Relaxed surfaces of ZrNbGa2Fe2Co2 (P-4m2)

Miller indices refer to the conventional cell with roughly a = 4.2 Å, c = 6.0 Å. A slab's termination, or an adsorbate's site, needn't be the most stable one. Unless it was free, the lattice is the bulk crystal's, which may come from another functional.

A (100) slab (12 Co, 12 Fe, 12 Ga, 6 Nb and 6 Zr atoms), relaxed in r2SCAN+rVV10 with the first 16 atoms held:
48
Lattice="6.0648 0 0 0 8.4336 0 0 0 25.5376" pbc="T T F"
Zr 0 0.243 11.715
Ga 3.032 0.243 11.715
Fe 1.584 2.351 11.715
Co 4.5 2.351 11.715
Zr 0 4.46 11.715
Ga 3.032 4.46 11.715
Fe 1.584 6.568 11.715
Co 4.5 6.568 11.715
Co 1.565 0.303 13.823
Fe 4.481 0.303 13.823
Ga 0 2.412 13.823
Nb 3.032 2.412 13.823
Co 1.565 4.52 13.823
Fe 4.481 4.52 13.823
Ga 0 6.629 13.823
Nb 3.032 6.629 13.823
Zr 6.013 0.114 7.386
Zr 6.013 4.33 7.386
Ga 3.061 0.124 7.471
Fe 1.692 2.232 7.529
Ga 3.061 4.34 7.471
Fe 1.692 6.449 7.529
Co 4.408 2.233 7.66
Co 4.408 6.45 7.66
Co 1.511 0.167 9.538
Co 1.511 4.384 9.538
Fe 4.537 0.175 9.556
Ga 6.062 2.291 9.589
Fe 4.537 4.391 9.556
Ga 6.062 6.507 9.589
Nb 3.027 2.281 9.654
Nb 3.027 6.498 9.654
Ga 3.033 0.368 15.929
Zr 6.046 0.368 15.932
Ga 3.033 4.585 15.929
Zr 6.046 4.585 15.932
Fe 1.599 2.477 15.955
Co 4.475 2.483 15.964
Fe 1.599 6.694 15.955
Co 4.475 6.7 15.964
Nb 2.99 2.49 17.949
Nb 2.99 6.707 17.949
Co 1.544 0.418 18.009
Co 1.544 4.635 18.009
Ga 0.038 2.5 18.051
Ga 0.038 6.717 18.051
Fe 4.565 0.403 18.233
Fe 4.565 4.619 18.233

A (112) slab (12 Co, 12 Fe, 12 Ga, 6 Nb and 6 Zr atoms), relaxed in r2SCAN+rVV10:
48
Lattice="5.877 0 0 0 8.5655 0 0 0 25.8024" pbc="T T F"
Fe 4.495 8.532 7.43
Zr 2.905 2.181 7.492
Fe 4.533 4.358 7.521
Ga 0.028 6.446 7.512
Ga 5.874 2.171 7.586
Co 1.386 4.344 7.622
Nb 2.919 6.437 7.647
Co 1.435 8.545 7.567
Fe 1.492 6.403 9.642
Co 4.391 6.411 9.646
Ga 2.931 0.044 9.688
Zr 5.868 0.023 9.701
Fe 1.495 2.209 9.697
Co 4.373 2.2 9.686
Ga 2.935 4.292 9.666
Nb 5.874 4.305 9.72
Nb 2.931 2.167 11.826
Ga 5.872 2.169 11.823
Co 1.468 4.275 11.792
Fe 4.401 4.262 11.774
Zr 2.937 6.455 11.837
Ga 5.872 6.457 11.846
Co 1.462 0.064 11.871
Fe 4.405 0.078 11.876
Fe 1.466 2.126 13.928
Co 4.4 2.14 13.933
Ga 2.933 0.035 13.981
Nb 5.87 0.037 13.977
Ga 2.933 4.313 13.957
Zr 5.875 4.315 13.966
Fe 1.463 6.508 14.029
Co 4.407 6.495 14.011
Co 1.434 0.004 16.117
Zr 2.93 2.181 16.102
Ga 5.869 2.16 16.115
Nb 2.935 6.465 16.084
Ga 5.874 6.478 16.137
Fe 4.434 8.561 16.106
Co 1.453 4.359 16.158
Fe 4.43 4.367 16.161
Ga 2.936 0.033 18.218
Co 4.374 2.225 18.236
Nb 5.857 4.333 18.157
Co 4.324 6.426 18.181
Zr 5.844 0.023 18.311
Ga 2.967 4.324 18.291
Fe 1.595 6.412 18.282
Fe 1.556 2.237 18.374

A (001) slab (8 Co, 8 Fe, 8 Ga, 4 Nb and 4 Zr atoms), relaxed in r2SCAN+rVV10 with the first 16 atoms held:
32
Lattice="5.877 0 0 0 6.0487 0 0 0 25.5644" pbc="T T F"
Co 1.469 1.512 10.434
Fe 4.408 1.512 10.416
Fe 1.469 4.536 10.416
Co 4.408 4.536 10.434
Zr 0 0 12
Ga 2.938 0 12
Ga 0 3.024 12
Zr 2.938 3.024 12
Fe 1.469 1.512 13.583
Co 4.408 1.512 13.565
Co 1.469 4.536 13.565
Fe 4.408 4.536 13.583
Ga 0 0 15.032
Nb 2.938 0 15.032
Nb 0 3.024 15.032
Ga 2.938 3.024 15.032
Fe 1.469 1.512 7.308
Fe 4.408 4.536 7.308
Co 4.408 1.512 7.546
Co 1.469 4.536 7.546
Ga 0 0 8.957
Nb 2.938 0 8.967
Nb 0 3.024 8.967
Ga 2.938 3.024 8.957
Co 1.469 1.512 16.536
Co 4.408 4.536 16.536
Fe 4.408 1.512 16.552
Fe 1.469 4.536 16.552
Ga 2.938 0 17.95
Ga 0 3.024 17.95
Zr 0 0 18.132
Zr 2.938 3.024 18.132

A (111) slab (16 Co, 16 Fe, 16 Ga, 8 Nb and 8 Zr atoms, net moment 0.1 μB), relaxed in r2SCAN+rVV10:
64
Lattice="5.877 0 0 0 13.5542 0 0 0 25.8259" pbc="T T F"
Zr 0.065 0.095 7.538
Ga 3.006 13.549 7.652
Fe 3.064 6.635 7.956
Fe 1.546 11.494 8.095
Co 4.473 11.534 8.21
Co 1.663 4.617 8.345
Ga 2.977 9.481 8.81
Ga 0.077 2.729 8.875
Nb 2.992 2.745 8.884
Nb 0.014 9.483 8.933
Fe 4.503 0.77 9.516
Fe 1.556 7.534 9.538
Co 1.527 0.738 9.557
Co 4.357 7.546 9.602
Zr 5.85 5.427 10.03
Ga 0.046 12.227 10.212
Zr 2.989 12.182 10.25
Ga 2.947 5.413 10.303
Fe 1.533 3.332 10.833
Fe 4.471 10.104 10.844
Co 4.437 3.334 10.861
Co 1.483 10.122 10.853
Nb 0.052 1.363 11.582
Ga 2.992 1.36 11.567
Ga 0.026 8.126 11.57
Nb 2.946 8.153 11.604
Co 1.453 6.139 12.213
Fe 4.449 6.157 12.212
Fe 1.52 12.946 12.268
Co 4.457 12.935 12.263
Ga 0.034 4.091 12.87
Zr 2.975 4.08 12.918
Zr 0.037 10.857 12.909
Ga 2.973 10.845 12.957
Co 1.518 2.002 13.564
Fe 4.458 1.991 13.558
Fe 1.51 8.781 13.614
Co 4.391 8.798 13.613
Nb 2.991 0.021 14.245
Nb 0.007 6.785 14.222
Ga 0.053 0.023 14.26
Ga 2.962 6.811 14.254
Fe 1.531 4.832 14.982
Co 4.422 4.816 14.972
Co 1.5 11.604 14.966
Fe 4.473 11.605 14.993
Ga 0.009 9.524 15.526
Ga 2.984 2.71 15.614
Zr 0.051 2.756 15.577
Zr 2.913 9.51 15.799
Co 1.417 7.391 16.226
Fe 1.565 0.614 16.31
Co 4.465 0.646 16.268
Fe 4.488 7.397 16.275
Nb 2.952 5.454 16.891
Nb 0.054 12.194 16.942
Ga 0.035 5.457 17.015
Ga 3.017 12.209 16.95
Co 4.603 10.326 17.483
Co 1.534 3.402 17.617
Fe 4.484 3.444 17.732
Fe 0.093 8.283 17.863
Ga 0.067 1.388 18.174
Zr 3.005 1.287 18.287

A (211) slab (24 Co, 24 Fe, 24 Ga, 12 Nb and 12 Zr atoms, net moment 0.8 μB), relaxed in r2SCAN+rVV10 with the first 36 atoms held:
96
Lattice="8.4452 0 0 3.8241 14.0321 0 0 0 25.9157" pbc="T T F"
Fe 4.205 3.817 11.139
Fe 8.33 3.902 11.098
Fe 10.339 10.833 11.139
Fe 6.02 10.918 11.098
Zr 4.09 6.416 11.573
Nb 8.312 6.416 11.573
Nb 6.002 13.432 11.573
Zr 10.224 13.432 11.573
Co 2.147 1.925 12.043
Co 6.299 1.986 12.013
Co 8.281 8.941 12.043
Co 3.988 9.002 12.013
Ga 2.045 4.511 12.483
Ga 6.267 4.511 12.483
Ga 3.957 11.528 12.483
Ga 8.18 11.528 12.483
Fe 4.24 0.094 12.917
Fe 10.375 7.11 12.917
Fe 0.115 0.009 12.958
Fe 6.25 7.025 12.958
Nb 4.223 2.607 13.392
Zr 8.445 2.607 13.392
Zr 6.135 9.623 13.392
Nb 10.357 9.623 13.392
Co 8.344 5.194 13.832
Co 6.033 12.21 13.832
Co 4.191 5.132 13.862
Co 10.326 12.149 13.862
Ga 2.178 0.703 14.302
Ga 6.4 0.703 14.302
Ga 4.09 7.719 14.302
Ga 8.312 7.719 14.302
Fe 6.285 3.302 14.737
Fe 3.975 10.318 14.737
Fe 2.16 3.217 14.777
Fe 8.295 10.233 14.777
Fe 3.942 8.992 7.282
Zr 6.187 6.984 7.941
Zr 3.885 13.898 7.975
Nb 10.331 6.971 8.07
Nb 8.079 13.867 8.109
Co 4.245 2.388 8.452
Co 8.233 2.485 8.467
Co 10.447 9.371 8.511
Co 5.87 9.455 8.483
Ga 6.007 12.052 8.848
Ga 4.129 5.075 8.883
Ga 8.297 5.069 8.856
Ga 10.252 12.062 8.889
Fe 6.283 0.637 9.18
Fe 3.981 7.598 9.211
Fe 2.167 0.541 9.264
Fe 8.299 7.555 9.287
Zr 2.034 3.219 9.648
Zr 8.165 10.229 9.625
Nb 6.24 3.237 9.762
Nb 3.937 10.268 9.759
Co 1.955 5.8 10.193
Co 6.233 5.776 10.202
Co 3.936 12.798 10.193
Co 8.08 12.821 10.207
Ga 4.215 1.308 10.686
Ga 8.455 1.309 10.671
Ga 6.148 8.319 10.681
Ga 10.359 8.317 10.704
Zr 2.034 5.829 15.142
Nb 3.96 12.856 15.136
Nb 6.27 5.827 15.155
Zr 8.189 12.831 15.159
Co 4.264 1.394 15.691
Co 8.546 1.365 15.708
Co 6.209 8.373 15.679
Co 10.387 8.424 15.706
Ga 6.086 10.916 16.027
Ga 4.246 3.912 16.118
Ga 10.344 10.911 16.101
Ga 8.435 3.899 16.152
Fe 4.194 6.549 16.516
Fe 6.069 13.518 16.635
Fe 10.417 13.518 16.604
Fe 8.353 6.417 16.74
Nb 2.192 2.042 16.996
Nb 8.256 9.059 17.011
Zr 6.391 2.067 17.133
Zr 4.094 9.122 17.169
Co 2.175 4.575 17.338
Co 6.307 4.683 17.307
Co 8.124 11.507 17.344
Co 3.955 11.711 17.332
Ga 2.061 7.058 17.796
Ga 6.229 7.13 17.829
Ga 8.194 13.996 17.837
Ga 0.183 0.085 17.867
Fe 4.133 5.377 18.443
Fe 5.945 11.935 18.447
Fe 10.065 12.069 18.421

A (101) slab (12 Co, 12 Fe, 12 Ga, 6 Nb and 6 Zr atoms), relaxed in r2SCAN+rVV10 with the first 16 atoms held:
48
Lattice="8.4452 0 0 4.0898 7.3756 0 0 0 24.5569" pbc="T T F"
Fe 2.425 1.343 11.038
Fe 6.551 1.397 10.961
Fe 4.47 5.031 11.038
Fe 8.596 5.085 10.961
Ga 4.488 2.611 11.865
Ga 8.711 2.611 11.865
Ga 6.533 6.298 11.865
Ga 10.756 6.298 11.865
Co 4.519 0.182 12.702
Co 6.564 3.87 12.702
Co 0.367 0.143 12.758
Co 2.412 3.831 12.758
Nb 2.443 1.403 13.596
Zr 6.666 1.403 13.596
Nb 4.488 5.091 13.596
Zr 8.711 5.091 13.596
Fe 0.216 0.21 7.602
Fe 2.261 3.898 7.602
Fe 4.472 0.039 7.665
Fe 6.517 3.727 7.665
Ga 6.503 1.333 8.464
Ga 2.383 1.361 8.462
Ga 4.427 5.048 8.462
Ga 8.548 5.021 8.464
Co 8.569 2.558 8.952
Co 10.614 6.246 8.952
Co 4.443 2.564 9.174
Co 6.487 6.252 9.174
Zr 0.261 0.137 10.131
Nb 4.486 0.123 10.145
Zr 2.306 3.824 10.131
Nb 6.531 3.811 10.145
Fe 4.515 2.669 14.516
Fe 6.559 6.357 14.516
Fe 8.821 2.623 14.566
Fe 10.866 6.311 14.566
Ga 0.409 0.191 15.382
Ga 4.597 0.201 15.363
Ga 2.453 3.879 15.382
Ga 6.642 3.889 15.363
Co 2.459 1.455 16.081
Co 4.504 5.143 16.081
Co 6.763 1.409 16.151
Co 8.808 5.097 16.151
Nb 8.808 2.657 16.882
Nb 10.853 6.344 16.882
Zr 4.572 2.659 17.019
Zr 6.617 6.347 17.019

A (102) slab (20 Co, 20 Fe, 20 Ga, 10 Nb and 10 Zr atoms, net moment 2.5 μB), relaxed in r2SCAN+rVV10 with the first 24 atoms held:
80
Lattice="8.4336 0 0 0.2428 10.385 0 0 0 27.3079" pbc="T T F"
Co 2.108 6.17 12.328
Co 6.325 6.17 12.328
Fe 1.987 1.045 12.423
Fe 6.204 1.045 12.423
Nb 2.048 3.602 12.368
Nb 6.264 3.602 12.368
Ga 2.169 8.795 12.368
Ga 6.386 8.795 12.368
Fe 4.156 4.448 13.544
Fe 8.373 4.448 13.544
Ga 4.095 1.891 13.599
Ga 8.312 1.891 13.599
Zr 4.217 7.084 13.599
Zr 8.434 7.084 13.599
Co 4.277 9.709 13.639
Co 8.494 9.709 13.639
Nb 1.926 0.18 14.83
Nb 6.143 0.18 14.83
Co 1.987 2.748 14.79
Co 6.204 2.748 14.79
Ga 2.048 5.373 14.83
Ga 6.264 5.373 14.83
Fe 2.108 8.009 14.885
Fe 6.325 8.009 14.885
Fe 2.14 5.583 7.758
Fe 3.929 0.645 8.623
Fe 8.171 0.656 8.631
Zr 4.206 3.563 8.637
Zr 8.402 3.58 8.637
Ga 4.35 8.519 8.731
Ga 8.532 8.525 8.737
Co 4.149 6.049 8.908
Co 0.173 6.067 8.905
Co 6.489 9.622 9.717
Co 2.275 9.678 9.675
Ga 2.012 1.883 9.911
Ga 6.233 1.863 9.917
Fe 2.104 4.416 9.911
Fe 6.323 4.444 9.937
Nb 6.398 6.992 9.853
Nb 2.18 7.095 9.979
Zr 4.094 0.108 11.126
Zr 8.317 0.1 11.128
Co 4.153 2.751 11.123
Co 8.378 2.756 11.119
Fe 4.322 7.857 11.125
Fe 8.462 7.853 11.139
Ga 4.204 5.282 11.182
Ga 8.43 5.285 11.184
Zr 4.091 3.661 16.041
Zr 8.317 3.662 16.046
Fe 4.027 0.999 16.078
Fe 8.247 1.007 16.076
Co 4.15 6.286 16.109
Co 8.374 6.287 16.119
Ga 4.204 8.859 16.097
Ga 8.429 8.866 16.089
Ga 6.138 1.929 17.229
Nb 6.258 7.119 17.242
Nb 2.04 7.168 17.242
Co 6.311 9.703 17.235
Ga 1.934 1.929 17.255
Co 2.098 9.77 17.267
Fe 6.204 4.532 17.399
Fe 1.978 4.591 17.385
Co 4.024 2.903 18.522
Co 8.297 2.921 18.539
Zr 8.065 0.294 18.639
Ga 4.112 5.406 18.571
Ga 8.316 5.437 18.594
Zr 4.058 0.297 18.658
Fe 4.103 7.909 18.717
Fe 8.373 7.948 18.675
Nb 6.177 3.617 19.531
Nb 1.981 3.834 19.585
Co 6.194 6.285 19.564
Co 2.053 6.486 19.563
Ga 6.257 8.791 19.578
Ga 2.044 9.036 19.636
Fe 1.809 1.255 19.804
